Relaxed structures from a DFT study of Mn on W's site beside an adatom of H in free-standing monolayer 2H-WSe2

They can include metastable forms and reference structures, such as a clean host or a free molecule. Learned potentials proposed many of the starting structures, and made any amorphous part.

A slab (HMnSe72W35, charge -1, net moment 5 μB), relaxed in HSE06:
109
Lattice="19.7233 0 0 -9.8616 17.0809 0 0 0 19" pbc="T T F"
Se 3.326 1.912 7.214
Se 6.6 1.898 7.245
Se 0.001 2.002 7.223
Se -1.654 4.819 7.209
Se 1.658 4.801 7.219
Se 4.944 4.763 7.243
Se 3.292 7.613 7.25
Se -8.128 16.066 7.186
Se -4.884 16.115 7.224
Se 16.454 1.848 7.335
Se 9.875 1.894 7.263
Se 13.156 1.883 7.286
Se 8.23 4.748 7.258
Se 11.514 4.739 7.274
Se 14.796 4.733 7.275
Se -3.296 7.605 7.267
Se 0.001 7.618 7.254
Se 6.58 7.599 7.264
Se 9.865 7.592 7.271
Se 13.15 7.588 7.271
Se -4.933 10.436 7.267
Se -1.645 10.443 7.261
Se 1.64 10.447 7.265
Se 4.924 10.438 7.272
Se 8.21 10.438 7.291
Se 11.501 10.434 7.283
Se -6.565 13.263 7.256
Se -3.28 13.275 7.26
Se 0.001 13.281 7.265
Se 3.283 13.277 7.295
Se 6.559 13.279 7.306
Se 9.829 13.272 7.303
Se -1.629 16.123 7.254
Se 1.636 16.122 7.28
Se 4.885 16.095 7.274
Se 8.253 16.166 7.55
Mn 0.417 0.179 8.785
W 3.37 0.013 8.874
W 8.23 2.848 8.916
W 11.507 2.839 8.935
W 14.788 2.846 8.946
W 1.709 2.916 8.868
W 4.947 2.855 8.892
W -1.636 2.992 8.9
W -3.28 5.706 8.926
W -0.005 5.715 8.904
W 3.291 5.718 8.904
W 6.582 5.696 8.915
W 9.866 5.692 8.928
W 13.157 5.693 8.933
W -4.934 8.545 8.931
W 1.647 8.549 8.919
W 4.927 8.538 8.926
W 8.218 8.531 8.936
W 11.509 8.53 8.935
W -1.644 8.552 8.923
W -6.562 11.384 8.935
W -3.286 11.382 8.926
W -0.007 11.386 8.929
W 3.276 11.371 8.941
W -4.922 14.234 8.912
W -1.64 14.23 8.923
W 1.626 14.224 8.942
W 11.514 14.163 8.924
W -3.271 17.072 8.906
W -0.009 17.079 8.928
W 6.544 11.369 8.953
W 9.861 11.374 8.954
W 8.183 14.112 9.021
W 4.905 14.224 8.976
W 6.41 17.001 9.008
W 3.265 17.062 8.956
Se 0.006 1.903 10.47
Se 3.307 1.905 10.539
Se -8.2 16.143 10.519
Se 6.577 1.9 10.563
Se 9.856 1.897 10.589
Se 13.143 1.899 10.606
Se 16.476 1.91 10.571
Se 4.932 4.745 10.562
Se 8.218 4.741 10.58
Se 11.508 4.743 10.59
Se -1.629 4.803 10.612
Se 1.653 4.763 10.565
Se 14.801 4.75 10.595
Se -3.286 7.602 10.586
Se 0.005 7.6 10.575
Se 3.284 7.59 10.582
Se 6.571 7.58 10.587
Se 9.864 7.583 10.594
Se 13.154 7.587 10.596
Se -4.925 10.438 10.595
Se -1.647 10.439 10.591
Se 1.628 10.43 10.594
Se 4.909 10.41 10.606
Se 8.21 10.416 10.605
Se 11.518 10.423 10.599
Se 9.898 13.247 10.632
Se -6.554 13.285 10.593
Se -3.288 13.285 10.58
Se -0.017 13.277 10.597
Se 3.252 13.257 10.612
Se -4.916 16.136 10.571
Se -1.651 16.129 10.584
Se 1.605 16.124 10.603
Se 6.518 13.214 10.656
Se 4.819 16.093 10.686
Se 8.14 16.067 10.675
H 7.321 15.58 11.814

A slab (HMnSe72W35, charge -1, net moment 5 μB), relaxed in HSE06:
109
Lattice="19.7233 0 0 -9.8616 17.0809 0 0 0 19" pbc="T T F"
Se 3.328 1.912 7.679
Se 6.603 1.9 7.706
Se 9.881 1.896 7.725
Se 0.001 1.997 7.698
Se 11.52 4.74 7.738
Se 14.8 4.728 7.744
Se -1.653 4.817 7.674
Se 1.659 4.801 7.68
Se 4.948 4.765 7.702
Se 8.235 4.75 7.718
Se -3.296 7.605 7.731
Se 0.001 7.618 7.715
Se 3.294 7.615 7.708
Se 6.585 7.602 7.724
Se 9.869 7.596 7.735
Se 13.152 7.589 7.736
Se -4.934 10.439 7.732
Se -1.646 10.445 7.722
Se 1.641 10.449 7.725
Se 4.927 10.443 7.735
Se -6.571 13.268 7.728
Se -3.283 13.279 7.725
Se 0.002 13.283 7.728
Se -8.131 16.071 7.662
Se -4.887 16.118 7.691
Se -1.628 16.125 7.715
Se 1.641 16.123 7.744
Se 16.46 1.834 7.816
Se 13.165 1.884 7.756
Se 8.214 10.445 7.759
Se 11.5 10.44 7.752
Se 3.289 13.281 7.765
Se 6.565 13.29 7.788
Se 9.82 13.285 7.789
Se 4.896 16.095 7.757
Se 8.253 16.164 8.041
W 3.37 0.018 9.343
Mn 0.408 0.173 9.262
W 1.716 2.92 9.333
W 9.854 0 9.39
W 11.512 2.841 9.4
W 14.796 2.843 9.42
W 4.952 2.858 9.353
W 8.234 2.85 9.376
W -1.636 2.996 9.371
W -3.276 5.707 9.392
W -0.002 5.716 9.366
W 3.294 5.72 9.362
W 6.585 5.698 9.373
W 9.869 5.694 9.389
W 13.161 5.693 9.399
W -4.933 8.547 9.396
W 4.929 8.539 9.385
W 8.221 8.533 9.399
W 11.512 8.533 9.401
W -1.643 8.553 9.384
W 1.649 8.551 9.378
W -6.562 11.386 9.403
W -3.286 11.384 9.389
W -0.006 11.388 9.39
W 3.276 11.37 9.404
W 6.544 11.369 9.422
W 9.863 11.378 9.427
W -4.923 14.237 9.38
W -1.64 14.233 9.385
W 1.625 14.225 9.407
W 11.515 14.169 9.403
W -3.269 17.076 9.369
W 3.264 17.064 9.425
W 8.18 14.12 9.518
W 4.905 14.223 9.455
W 6.42 16.996 9.501
Se 0.018 1.932 10.946
Se 3.315 1.913 11.005
Se 6.582 1.904 11.024
Se 4.936 4.75 11.021
Se 8.22 4.744 11.04
Se 1.66 4.77 11.026
Se 0.008 7.603 11.036
Se 3.287 7.591 11.04
Se 6.572 7.581 11.046
Se -3.286 13.287 11.044
Se -8.183 16.142 11.001
Se -4.911 16.14 11.037
Se -1.65 16.131 11.046
Se 9.858 1.899 11.051
Se 13.144 1.901 11.075
Se 16.486 1.907 11.051
Se 11.509 4.745 11.054
Se -1.625 4.81 11.08
Se 14.805 4.752 11.063
Se -3.284 7.605 11.05
Se 9.866 7.583 11.057
Se 13.156 7.588 11.061
Se -4.922 10.44 11.061
Se -1.646 10.44 11.053
Se 1.627 10.429 11.055
Se 4.906 10.406 11.069
Se 8.211 10.414 11.072
Se 11.521 10.423 11.068
Se 6.504 13.194 11.142
Se 9.898 13.246 11.113
Se -6.549 13.285 11.065
Se -0.019 13.277 11.059
Se 3.245 13.253 11.08
Se 1.601 16.124 11.068
Se 4.798 16.093 11.165
H 9.162 16.754 11.158
Se 7.927 15.936 11.338

A slab (HMnSe72W35, charge -2, net moment 4 μB), relaxed in r2SCAN+rVV10:
109
Lattice="19.7951 0 0 -9.8975 17.143 0 0 0 19" pbc="T T F"
Se 3.315 1.914 7.23
Se 6.612 1.902 7.246
Se -0.007 1.986 7.221
Se -1.659 4.789 7.247
Se 1.653 4.807 7.222
Se 4.954 4.775 7.246
Se -6.58 13.311 7.247
Se -8.181 16.143 7.221
Se -4.908 16.17 7.222
Se 9.906 1.901 7.264
Se 13.199 1.895 7.288
Se 16.483 1.876 7.305
Se 8.254 4.765 7.26
Se 11.552 4.759 7.274
Se 14.847 4.755 7.283
Se -3.303 7.622 7.27
Se -0.005 7.634 7.261
Se 3.298 7.634 7.255
Se 6.6 7.628 7.264
Se 9.898 7.624 7.273
Se 13.197 7.619 7.275
Se -4.948 10.471 7.27
Se -1.65 10.476 7.263
Se 1.647 10.482 7.265
Se 4.942 10.48 7.274
Se 8.241 10.483 7.289
Se 11.542 10.479 7.283
Se -3.288 13.321 7.261
Se 0.004 13.327 7.265
Se 3.299 13.333 7.291
Se 6.583 13.334 7.29
Se 9.867 13.336 7.304
Se -1.637 16.182 7.255
Se 1.65 16.182 7.274
Se 4.942 16.176 7.289
Se 8.295 16.218 7.502
Mn 0.345 0.199 8.806
W 1.69 2.93 8.884
W 4.956 2.861 8.899
W 8.252 2.855 8.919
W 11.542 2.854 8.938
W 18.101 2.917 8.922
W -3.289 5.725 8.937
W 0.003 5.726 8.916
W 3.293 5.729 8.911
W 6.599 5.718 8.919
W 9.898 5.714 8.931
W 13.196 5.716 8.939
W -4.947 8.572 8.937
W -1.652 8.578 8.93
W 1.648 8.579 8.925
W 4.943 8.57 8.929
W 8.244 8.568 8.938
W 11.549 8.569 8.939
W -6.584 11.431 8.937
W -3.294 11.422 8.93
W -0.004 11.426 8.932
W 3.288 11.419 8.942
W 11.577 14.217 8.923
W -4.937 14.282 8.916
W -1.644 14.28 8.925
W 1.636 14.28 8.942
W -6.515 17.141 8.884
W -3.289 17.129 8.911
W -0.004 17.138 8.929
W 16.383 0.003 9.005
W 14.844 2.855 8.954
W 6.571 11.423 8.953
W 9.895 11.427 8.954
W 8.195 14.185 9.005
W 4.935 14.278 8.97
W 3.281 17.121 8.953
Se 0.014 1.898 10.506
Se 3.304 1.908 10.546
Se -8.247 16.205 10.506
Se 6.594 1.903 10.571
Se 9.888 1.902 10.592
Se 13.183 1.903 10.609
Se 16.499 1.934 10.622
Se -1.636 4.783 10.606
Se 1.655 4.776 10.585
Se 4.945 4.759 10.571
Se 8.242 4.758 10.585
Se 11.544 4.761 10.598
Se 14.847 4.772 10.604
Se -3.296 7.625 10.601
Se 0.001 7.622 10.587
Se 3.293 7.616 10.588
Se 6.592 7.611 10.592
Se 9.896 7.615 10.599
Se 13.199 7.62 10.602
Se -4.942 10.476 10.601
Se -1.65 10.476 10.598
Se 1.638 10.469 10.6
Se 4.929 10.455 10.608
Se 8.24 10.464 10.609
Se 11.557 10.471 10.604
Se -6.573 13.334 10.605
Se -3.296 13.332 10.587
Se -0.012 13.326 10.6
Se 3.272 13.317 10.613
Se 9.924 13.32 10.623
Se -4.934 16.187 10.586
Se -1.655 16.187 10.588
Se 1.622 16.183 10.607
Se 6.547 13.278 10.66
Se 4.875 16.173 10.66
Se 8.194 16.159 10.673
H 7.326 15.657 11.779

A slab (HMnSe72W35, charge -2, net moment 4 μB), relaxed in r2SCAN+rVV10:
109
Lattice="19.7951 0 0 -9.8975 17.143 0 0 0 19" pbc="T T F"
Se 3.317 1.914 7.696
Se 6.614 1.904 7.707
Se 9.91 1.902 7.725
Se -0.006 1.98 7.697
Se -1.659 4.784 7.713
Se 1.654 4.804 7.687
Se 4.956 4.775 7.707
Se 8.256 4.766 7.721
Se 11.555 4.759 7.736
Se 14.85 4.751 7.748
Se -3.303 7.62 7.731
Se -0.005 7.631 7.722
Se 3.299 7.635 7.715
Se 6.602 7.63 7.725
Se 9.9 7.626 7.736
Se 13.197 7.619 7.737
Se -4.949 10.472 7.731
Se -1.65 10.476 7.723
Se 1.647 10.482 7.725
Se 4.943 10.482 7.737
Se 11.54 10.484 7.748
Se -6.584 13.314 7.713
Se -3.29 13.323 7.722
Se 0.004 13.328 7.725
Se -8.185 16.148 7.698
Se -4.91 16.172 7.687
Se -1.635 16.182 7.715
Se 1.653 16.182 7.737
Se 13.205 1.893 7.757
Se 16.489 1.863 7.785
Se 8.243 10.489 7.757
Se 3.303 13.335 7.761
Se 6.585 13.34 7.769
Se 9.858 13.347 7.786
Se 4.949 16.175 7.769
Se 8.294 16.217 7.995
Mn 0.34 0.196 9.286
W 3.385 0.002 9.352
W 1.694 2.929 9.352
W 4.959 2.863 9.362
W 8.254 2.856 9.379
W 11.544 2.855 9.401
W 14.848 2.856 9.425
W 18.105 2.919 9.396
W -3.289 5.726 9.402
W 0.003 5.725 9.38
W 3.296 5.73 9.372
W 6.601 5.719 9.379
W 9.9 5.715 9.392
W 13.198 5.716 9.402
W -4.946 8.573 9.398
W -1.652 8.578 9.39
W 1.648 8.578 9.385
W 4.944 8.57 9.39
W 8.245 8.569 9.401
W 11.55 8.571 9.402
W -6.583 11.431 9.402
W -3.294 11.422 9.39
W -0.005 11.426 9.392
W 3.286 11.416 9.405
W 6.568 11.422 9.422
W 9.897 11.43 9.426
W 11.581 14.219 9.397
W -4.938 14.282 9.38
W -1.644 14.28 9.385
W 1.633 14.28 9.405
W 4.934 14.277 9.448
W -3.287 17.131 9.372
W -0.003 17.138 9.39
W 3.279 17.119 9.423
W 8.19 14.19 9.496
W 6.487 17.14 9.496
Se 0.018 1.926 10.986
Se 3.312 1.912 11.014
Se 6.599 1.904 11.032
Se 1.659 4.782 11.048
Se 4.949 4.762 11.032
Se 8.244 4.759 11.046
Se 0.001 7.624 11.048
Se 3.294 7.616 11.048
Se -3.294 13.332 11.048
Se -8.22 16.194 10.987
Se -4.927 16.188 11.049
Se -1.654 16.187 11.048
Se 9.888 1.903 11.054
Se 13.182 1.905 11.075
Se 16.499 1.933 11.099
Se -1.636 4.79 11.073
Se 11.545 4.763 11.061
Se 14.848 4.775 11.071
Se -3.295 7.627 11.062
Se 6.593 7.611 11.054
Se 9.897 7.616 11.061
Se 13.2 7.62 11.064
Se -4.94 10.475 11.062
Se -1.65 10.475 11.058
Se 1.635 10.467 11.062
Se 4.925 10.451 11.072
Se 8.241 10.463 11.075
Se 11.56 10.471 11.071
Se -6.567 13.33 11.073
Se -0.015 13.324 11.062
Se 3.264 13.312 11.08
Se 6.532 13.26 11.143
Se 9.924 13.321 11.099
Se 1.616 16.182 11.072
Se 4.853 16.169 11.143
H 9.285 16.785 11.123
Se 7.99 16.041 11.313

A slab (HMnSe72W35, charge -2, net moment 4 μB), relaxed in r2SCAN+rVV10:
109
Lattice="19.7951 0 0 -9.8975 17.143 0 0 0 19" pbc="T T F"
Se 3.318 1.912 7.694
Se 6.616 1.902 7.706
Se 9.912 1.9 7.724
Se -0.004 1.979 7.696
Se 14.852 4.749 7.747
Se -1.657 4.782 7.712
Se 1.656 4.803 7.685
Se 4.958 4.773 7.706
Se 8.259 4.765 7.719
Se 11.557 4.758 7.735
Se -3.301 7.619 7.73
Se -0.003 7.63 7.72
Se 3.302 7.633 7.714
Se 6.604 7.629 7.724
Se 9.902 7.625 7.735
Se 13.199 7.617 7.737
Se -4.947 10.47 7.73
Se -1.648 10.474 7.722
Se 1.649 10.481 7.724
Se 4.946 10.481 7.736
Se 11.542 10.482 7.747
Se -6.582 13.312 7.713
Se -3.288 13.321 7.721
Se 0.007 13.326 7.724
Se -8.182 16.145 7.696
Se -4.907 16.17 7.685
Se -1.633 16.181 7.714
Se 1.655 16.18 7.736
Se 13.207 1.892 7.756
Se 16.491 1.861 7.785
Se 8.245 10.487 7.756
Se 3.305 13.334 7.76
Se 6.587 13.339 7.769
Se 9.86 13.346 7.785
Se 4.951 16.173 7.768
Se 8.298 16.217 7.998
Mn 0.345 0.196 9.284
W 3.386 0 9.35
W 1.696 2.927 9.351
W 4.961 2.861 9.361
W 8.256 2.855 9.378
W 11.546 2.853 9.4
W 14.85 2.854 9.425
W 18.107 2.918 9.395
W -3.287 5.724 9.401
W 0.005 5.724 9.379
W 3.298 5.729 9.371
W 6.603 5.717 9.378
W 9.902 5.714 9.391
W 13.2 5.714 9.401
W -4.944 8.571 9.398
W -1.65 8.576 9.389
W 1.65 8.577 9.384
W 4.946 8.569 9.389
W 8.247 8.568 9.4
W 11.552 8.569 9.401
W -6.581 11.429 9.401
W -3.292 11.421 9.389
W -0.002 11.424 9.39
W 3.288 11.415 9.404
W 6.57 11.42 9.422
W 9.899 11.428 9.425
W 11.583 14.217 9.396
W -4.935 14.28 9.379
W -1.642 14.279 9.384
W 1.635 14.278 9.404
W 4.936 14.275 9.448
W -3.284 17.13 9.371
W -0.001 17.137 9.389
W 3.28 17.118 9.422
W 8.193 14.188 9.496
W 6.488 17.138 9.496
Se 0.02 1.925 10.986
Se 3.314 1.91 11.012
Se 6.6 1.902 11.031
Se 1.661 4.779 11.047
Se 4.951 4.76 11.031
Se 8.246 4.757 11.044
Se 0.004 7.622 11.046
Se 3.296 7.614 11.047
Se -3.292 13.33 11.047
Se -8.218 16.192 10.986
Se -4.925 16.187 11.047
Se -1.652 16.185 11.047
Se 9.89 1.901 11.053
Se 13.184 1.903 11.075
Se 16.501 1.932 11.098
Se -1.634 4.789 11.072
Se 11.546 4.761 11.06
Se 14.85 4.773 11.07
Se -3.293 7.625 11.061
Se 6.594 7.61 11.052
Se 9.899 7.614 11.06
Se 13.202 7.619 11.063
Se 4.927 10.449 11.071
Se -4.937 10.474 11.062
Se -1.648 10.474 11.057
Se 1.637 10.466 11.061
Se 8.243 10.461 11.075
Se 11.562 10.469 11.07
Se -6.565 13.328 11.072
Se -0.013 13.323 11.061
Se 3.266 13.311 11.079
Se 6.534 13.258 11.143
Se 9.927 13.319 11.099
Se 1.618 16.18 11.071
Se 4.854 16.168 11.143
H 9.28 16.789 11.127
Se 7.99 16.039 11.315

A slab (HMnSe72W35, charge -2, net moment 2 μB), relaxed in r2SCAN+rVV10:
109
Lattice="19.7951 0 0 -9.8975 17.143 0 0 0 19" pbc="T T F"
Se 3.27 1.887 7.239
Se 6.598 1.894 7.233
Se -0.049 2.03 7.182
Se -1.669 4.805 7.241
Se 1.648 4.842 7.192
Se 4.94 4.766 7.233
Se -6.57 13.293 7.241
Se -8.163 16.085 7.182
Se -4.879 16.148 7.192
Se 9.902 1.899 7.261
Se 13.193 1.897 7.293
Se 16.46 1.884 7.306
Se 8.246 4.76 7.257
Se 11.546 4.758 7.271
Se 14.84 4.76 7.285
Se -3.305 7.628 7.269
Se -0.005 7.647 7.256
Se 3.303 7.648 7.25
Se 6.596 7.624 7.261
Se 9.895 7.619 7.271
Se 13.195 7.617 7.275
Se -4.943 10.466 7.269
Se -1.639 10.481 7.261
Se 1.661 10.494 7.264
Se 4.957 10.495 7.275
Se 8.24 10.475 7.293
Se 11.543 10.47 7.285
Se -3.276 13.313 7.256
Se 0.021 13.333 7.264
Se 3.329 13.35 7.302
Se 9.862 13.312 7.306
Se 6.624 13.364 7.318
Se -1.622 16.178 7.25
Se 1.671 16.187 7.276
Se 4.989 16.196 7.318
Se 8.462 16.313 7.644
Mn 0.585 0.337 8.743
W 8.236 2.846 8.911
W 4.94 2.851 8.88
W 11.534 2.856 8.938
W 18.058 2.931 8.921
W 1.597 2.977 8.857
W -3.292 5.734 8.937
W 0.007 5.736 8.907
W 3.291 5.732 8.899
W 6.583 5.708 8.911
W 9.893 5.711 8.929
W 13.188 5.717 8.94
W -4.948 8.571 8.937
W -1.652 8.585 8.928
W 1.651 8.588 8.92
W 4.947 8.579 8.926
W 8.241 8.559 8.938
W 11.546 8.561 8.94
W -6.577 11.424 8.937
W -3.287 11.418 8.928
W 0.009 11.433 8.93
W 3.302 11.427 8.944
W 11.568 14.172 8.921
W -4.925 14.28 8.907
W -1.634 14.278 8.92
W 1.65 14.287 8.944
W -6.52 17.036 8.857
W -3.287 17.126 8.899
W 0.006 17.136 8.926
W 16.422 0.044 9.042
W 14.829 2.863 8.961
W 6.586 11.431 8.961
W 9.895 11.41 8.961
W 8.25 14.198 9.042
W 4.965 14.294 8.988
W 3.296 17.129 8.961
Se -0.02 1.899 10.479
Se 3.253 1.877 10.485
Se -8.262 16.175 10.479
Se 6.57 1.896 10.558
Se 9.875 1.9 10.588
Se 13.17 1.91 10.615
Se 16.478 1.967 10.645
Se 4.928 4.741 10.558
Se -1.636 4.799 10.602
Se 1.649 4.79 10.584
Se 8.229 4.75 10.576
Se 11.535 4.761 10.599
Se 14.84 4.784 10.606
Se -3.294 7.631 10.601
Se 0.004 7.629 10.58
Se 3.296 7.619 10.579
Se 6.584 7.6 10.588
Se 9.891 7.607 10.599
Se 13.197 7.618 10.603
Se 8.24 10.45 10.615
Se -4.935 10.473 10.601
Se -1.641 10.48 10.596
Se 1.648 10.475 10.599
Se 4.939 10.461 10.609
Se 11.564 10.459 10.606
Se -6.559 13.326 10.603
Se -3.288 13.33 10.58
Se -0.001 13.331 10.599
Se 3.289 13.327 10.616
Se 9.943 13.286 10.645
Se -4.923 16.175 10.584
Se -1.65 16.186 10.579
Se 1.632 16.188 10.609
Se 6.573 13.286 10.672
Se 4.896 16.191 10.672
Se 8.229 16.179 10.732
H 7.346 15.67 11.818

A slab (HMnSe72W35, charge -2, net moment 6 μB), relaxed in r2SCAN+rVV10:
109
Lattice="19.7951 0 0 -9.8975 17.143 0 0 0 19" pbc="T T F"
Se 3.306 1.903 7.245
Se -0.03 2.068 7.209
Se -1.673 4.86 7.24
Se -8.1 16.067 7.154
Se 6.612 1.9 7.277
Se 9.908 1.899 7.3
Se 13.209 1.889 7.325
Se 14.849 4.748 7.313
Se 1.655 4.822 7.256
Se 4.95 4.772 7.276
Se 8.254 4.76 7.294
Se 11.554 4.753 7.312
Se -3.309 7.64 7.304
Se 3.3 7.643 7.283
Se 6.6 7.623 7.299
Se 9.898 7.617 7.309
Se 13.197 7.613 7.311
Se 0 7.653 7.289
Se -4.945 10.469 7.303
Se -1.648 10.483 7.298
Se 1.647 10.488 7.3
Se 4.943 10.478 7.309
Se 8.24 10.477 7.327
Se 11.541 10.469 7.319
Se -6.575 13.29 7.293
Se -3.283 13.318 7.293
Se 0.005 13.329 7.302
Se 3.299 13.327 7.333
Se 6.583 13.331 7.334
Se 9.872 13.329 7.343
Se -4.897 16.166 7.263
Se -1.632 16.178 7.288
Se 1.646 16.182 7.317
Se 4.906 16.152 7.301
Se 16.529 1.853 7.383
Se 8.299 16.234 7.582
Mn 0.394 0.099 8.763
W 1.674 2.914 8.894
W 4.946 2.853 8.923
W -1.628 3.034 8.938
W -0.013 5.747 8.941
W 3.298 5.743 8.939
W -4.93 14.272 8.949
W -6.546 17.127 8.899
W -3.278 17.131 8.942
W 11.548 2.845 8.975
W 8.251 2.853 8.953
W 14.846 2.855 8.988
W -3.298 5.742 8.968
W 6.597 5.71 8.951
W 9.896 5.708 8.967
W 13.203 5.71 8.975
W -4.951 8.577 8.973
W -1.649 8.588 8.964
W 1.652 8.586 8.958
W 4.942 8.569 8.964
W 8.244 8.561 8.974
W 11.548 8.559 8.976
W -6.58 11.411 8.975
W -3.294 11.422 8.967
W -0.003 11.43 8.969
W 3.288 11.413 8.98
W 6.569 11.417 8.991
W 9.897 11.418 8.992
W 11.58 14.217 8.959
W -1.643 14.279 8.962
W 1.635 14.276 8.982
W 4.928 14.278 9.016
W 6.428 17.048 9.048
W -0.009 17.139 8.967
W 3.284 17.12 8.996
W 8.202 14.169 9.057
Se -0.017 1.944 10.521
Se 3.282 1.893 10.561
Se 6.585 1.902 10.601
Se 9.886 1.902 10.63
Se 13.195 1.903 10.649
Se 16.552 1.912 10.605
Se 1.653 4.775 10.593
Se 4.937 4.75 10.597
Se 8.239 4.753 10.62
Se 11.546 4.756 10.632
Se 14.855 4.765 10.641
Se -3.299 7.637 10.633
Se 0.006 7.633 10.619
Se 3.293 7.617 10.623
Se 6.59 7.603 10.626
Se 9.895 7.607 10.636
Se 13.199 7.613 10.639
Se 4.929 10.449 10.646
Se -4.939 10.474 10.642
Se -1.649 10.479 10.636
Se 1.637 10.47 10.638
Se 8.24 10.457 10.645
Se 11.556 10.46 10.643
Se -6.569 13.319 10.631
Se -3.294 13.331 10.626
Se -0.013 13.326 10.64
Se -8.186 16.152 10.606
Se -4.94 16.192 10.599
Se -1.658 16.186 10.626
Se 1.614 16.183 10.645
Se -1.645 4.841 10.659
Se 3.268 13.307 10.653
Se 6.544 13.267 10.703
Se 9.939 13.308 10.663
Se 4.84 16.149 10.738
Se 8.192 16.14 10.715
H 7.359 15.637 11.846

A slab (HMnSe72W35, charge -2, net moment 6 μB), relaxed in r2SCAN+rVV10:
109
Lattice="19.7951 0 0 -9.8975 17.143 0 0 0 19" pbc="T T F"
Se -8.094 16.066 7.631
Se 3.305 1.905 7.731
Se -0.031 2.054 7.717
Se 1.655 4.821 7.741
Se -1.673 4.856 7.727
Se -4.899 16.169 7.747
Se 6.613 1.901 7.758
Se 9.912 1.9 7.782
Se 13.214 1.89 7.813
Se 14.852 4.743 7.802
Se 4.952 4.773 7.756
Se 8.257 4.762 7.774
Se 11.558 4.753 7.797
Se -3.31 7.639 7.788
Se 3.301 7.644 7.762
Se 6.602 7.626 7.779
Se 9.9 7.619 7.791
Se 13.198 7.612 7.795
Se -0.001 7.652 7.771
Se -4.947 10.47 7.786
Se -1.65 10.483 7.779
Se 1.646 10.489 7.78
Se 4.944 10.482 7.79
Se 8.241 10.483 7.811
Se 11.54 10.473 7.803
Se -6.579 13.292 7.778
Se -3.286 13.32 7.775
Se 0.004 13.33 7.783
Se 3.299 13.328 7.818
Se 6.584 13.338 7.828
Se 9.864 13.339 7.837
Se -1.633 16.179 7.769
Se 1.646 16.182 7.8
Se 4.907 16.151 7.795
Se 16.534 1.844 7.88
Se 8.285 16.229 8.067
Mn 0.383 0.083 9.239
W 1.679 2.918 9.385
W 4.949 2.855 9.405
W 8.253 2.855 9.434
W -1.629 3.037 9.432
W -0.013 5.747 9.426
W 3.299 5.744 9.419
W 6.598 5.712 9.431
W 9.898 5.71 9.449
W -1.65 8.588 9.446
W 1.652 8.586 9.438
W 4.943 8.57 9.443
W -3.295 11.424 9.449
W -0.005 11.43 9.449
W 11.579 14.225 9.444
W -4.931 14.274 9.432
W -1.644 14.28 9.443
W -6.548 17.13 9.384
W -3.278 17.134 9.424
W -0.01 17.139 9.449
W 11.55 2.846 9.46
W 14.851 2.851 9.48
W -3.296 5.741 9.454
W 13.205 5.71 9.461
W -4.951 8.578 9.457
W 8.245 8.564 9.455
W 11.549 8.562 9.459
W -6.58 11.412 9.459
W 3.286 11.412 9.462
W 6.567 11.418 9.476
W 9.898 11.422 9.478
W 1.632 14.276 9.465
W 4.924 14.277 9.507
W 6.432 17.04 9.549
W 3.281 17.121 9.482
W 8.199 14.181 9.558
Se 3.29 1.896 11.047
Se -0.006 1.98 11.036
Se 6.588 1.905 11.082
Se 9.886 1.903 11.112
Se 13.195 1.904 11.137
Se 16.561 1.902 11.101
Se -1.644 4.847 11.15
Se 1.658 4.782 11.079
Se 4.939 4.754 11.078
Se 8.24 4.755 11.101
Se 11.546 4.758 11.116
Se 14.857 4.765 11.129
Se -3.298 7.639 11.117
Se 0.007 7.635 11.101
Se 3.294 7.619 11.103
Se 6.59 7.605 11.106
Se 9.895 7.609 11.117
Se 13.2 7.614 11.123
Se 4.927 10.447 11.128
Se -4.938 10.475 11.125
Se -1.65 10.48 11.117
Se 1.635 10.469 11.119
Se 8.24 10.458 11.128
Se 11.556 10.462 11.127
Se -6.569 13.32 11.115
Se -3.295 13.333 11.108
Se -0.016 13.326 11.122
Se 3.261 13.303 11.138
Se -8.18 16.154 11.094
Se -4.938 16.194 11.081
Se -1.659 16.186 11.108
Se 1.609 16.183 11.128
H 9.219 16.88 11.117
Se 6.533 13.256 11.198
Se 9.938 13.312 11.151
Se 4.821 16.146 11.232
Se 7.999 16.022 11.369
